Relaxed surfaces of SrF3Cl (P-6m2)

Miller indices refer to the conventional cell with roughly a = 4.1 Å, c = 6.4 Å. A slab's termination, or an adsorbate's site, needn't be the most stable one. Unless it was free, the lattice is the bulk crystal's, which may come from another functional.

A (10-11) slab (10 Cl, 30 F and 10 Sr atoms), relaxed in r2SCAN with the first 24 atoms held:
50
Lattice="7.7215 0 0 -2.175 7.9024 0 0 0 30.9991" pbc="T T F"
F 4.551 3.378 12.147
F 3.464 7.329 12.147
Sr 3.371 0.928 12.523
Sr 2.284 4.879 12.523
Cl 6.145 3.817 13.043
Cl 5.057 7.768 13.043
F 2.284 2.754 13.563
F 1.196 6.705 13.563
F 1.104 0.304 13.94
F 0.017 4.255 13.94
F 3.464 0.953 15.267
F 2.376 4.905 15.267
Sr 1.196 2.455 15.643
Sr 0.109 6.406 15.643
Cl 5.057 1.392 16.163
Cl 3.97 5.343 16.163
F 1.196 0.329 16.683
F 0.109 4.28 16.683
F 6.651 1.83 17.059
F 5.563 5.782 17.059
F 1.289 2.48 18.387
F 0.201 6.431 18.387
Sr 0.109 0.03 18.763
Sr -0.979 3.981 18.763
F 4.68 1.283 8.14
F 5.469 6.338 8.98
F -0.857 3.532 9.223
Sr 4.455 3.197 9.503
Sr 3.246 7.432 9.504
Cl -0.656 6.679 9.808
Cl 0.68 2.985 9.954
F 3.174 5.128 10.225
F 2.399 2.42 10.732
F 1.051 7.021 10.707
F 5.032 1.382 10.794
Cl 2.933 2.913 19.073
Cl 1.805 6.925 19.143
F 4.602 3.28 19.895
F 5.63 5.785 19.882
F 6.921 1.902 19.966
F 3.44 7.405 19.961
F 1.326 0.124 21.116
Sr 5.425 1.384 21.723
Sr 4.207 5.216 21.711
F 1.773 5.305 21.799
Cl 2.329 1.38 21.864
Cl 0.183 4.534 21.992
F 6.118 3.717 22.229
F 3.582 2.814 22.559
F 4 7.319 22.677

A (11-22) slab (6 Cl, 18 F and 6 Sr atoms), relaxed in r2SCAN with the first 12 atoms held:
30
Lattice="7.0981 0 0 0 7.7215 0 0 0 26.0787" pbc="T T F"
F 0 6.726 11.173
F 3.549 3.279 11.432
Cl 0 0.598 12.171
F 1.183 4.459 12.171
Sr 5.915 4.459 12.171
F 3.549 5.639 12.91
F 0 2.192 13.169
Sr 2.366 3.371 13.908
F 4.732 3.371 13.908
Cl 3.549 7.232 13.908
F 0 4.551 14.647
F 3.549 1.104 14.905
F 6.139 1.228 7.967
F 1.384 6.609 8.665
Cl 6.713 2.76 8.777
Sr 6.212 6.683 8.893
F 0.201 4.394 9.654
F 3.986 7.628 9.856
F 4.795 5.236 10.137
Sr 2.429 5.5 10.43
Cl 3.749 1.572 10.609
Cl 0.2 6.258 15.47
Sr 5.978 2.331 15.648
F 1.246 2.595 15.942
F 0.437 0.203 16.223
F 3.75 3.437 16.424
Sr 2.663 1.148 17.186
Cl 3.164 5.07 17.302
F 4.933 1.221 17.414
F 2.59 6.603 18.112

A (10-11) slab (5 Cl, 15 F and 5 Sr atoms), relaxed in r2SCAN with the first 9 atoms held:
25
Lattice="4.0981 0 0 2.0491 7.4447 0 0 0 29.6717" pbc="T T F"
F 4.098 4.625 12.236
F 2.049 2.837 12.612
F 2.049 5.285 13.94
Sr 4.098 3.497 14.316
Cl 2.049 6.937 14.836
F 2.049 2.933 15.356
F 4.098 1.145 15.732
F 4.098 3.593 17.059
Sr 2.049 1.805 17.436
F 4.098 0.953 7.3
Sr 2.049 0.146 8.518
Cl 4.098 2.763 8.49
F 2.049 6.494 9.131
F 4.098 4.408 9.573
F 4.098 6.945 10.905
Sr 2.049 5.213 11.218
Cl 2.049 1.228 11.792
Cl 4.098 5.242 18.154
F 4.098 1.011 18.383
F 4.098 6.71 19.183
F 2.049 2.251 19.849
Sr 4.098 0.525 20.758
Cl 2.049 3.991 20.76
F 2.049 5.548 21.534
F 2.049 0.457 21.838

A (10-10) slab (4 Cl, 12 F and 4 Sr atoms), relaxed in r2SCAN with the first 6 atoms held:
20
Lattice="4.0981 0 0 0 6.5443 0 0 0 28.4133" pbc="T T F"
Sr 0 0 12.432
F 2.049 0 13.615
F 0 1.392 14.798
Cl 0 3.272 14.798
F 0 5.152 14.798
Sr 2.049 0 15.981
F 0 1.381 7.798
Cl 0 3.272 7.791
F 0 5.164 7.798
Sr 2.049 0 8.878
F 0 0 10.082
F 2.049 1.39 11.225
Cl 2.049 3.272 11.227
F 2.049 5.154 11.225
F 0 0 17.171
F 2.049 1.398 18.313
Cl 2.049 3.272 18.314
F 2.049 5.146 18.313
Sr 0 0 19.532
F 2.049 0 20.684

A (10-12) slab (6 Cl, 18 F and 6 Sr atoms), relaxed in r2SCAN with the first 10 atoms held:
30
Lattice="4.0981 0 0 0 9.6546 0 0 0 29.0323" pbc="T T F"
Sr 2.049 3.566 12.511
F 0 5.38 12.733
F 2.049 0.883 13.092
F 0 2.696 13.313
Cl 0 6.654 14.115
Sr 0 0.957 14.917
F 2.049 2.77 15.139
F 0 7.928 15.497
F 2.049 0.087 15.719
Cl 2.049 4.045 16.521
F 0 0.63 7.804
F 2.049 6.816 8.6
Sr 2.049 9.115 8.954
Cl 0 1.907 9.27
F 0 8.412 9.804
Sr 0 6.052 10.039
F 2.049 4.792 10.511
F 0 3.012 10.697
F 2.049 7.249 11.351
Cl 2.049 8.871 12.196
Sr 2.049 8.098 17.364
F 0 0.121 17.454
F 2.049 5.332 17.916
F 0 7.246 18.357
Cl 0 1.545 18.777
Sr 0 5.297 19.686
F 0 2.866 20.009
F 2.049 8.741 20.109
F 2.049 5.667 20.691
Cl 2.049 0.175 21.338
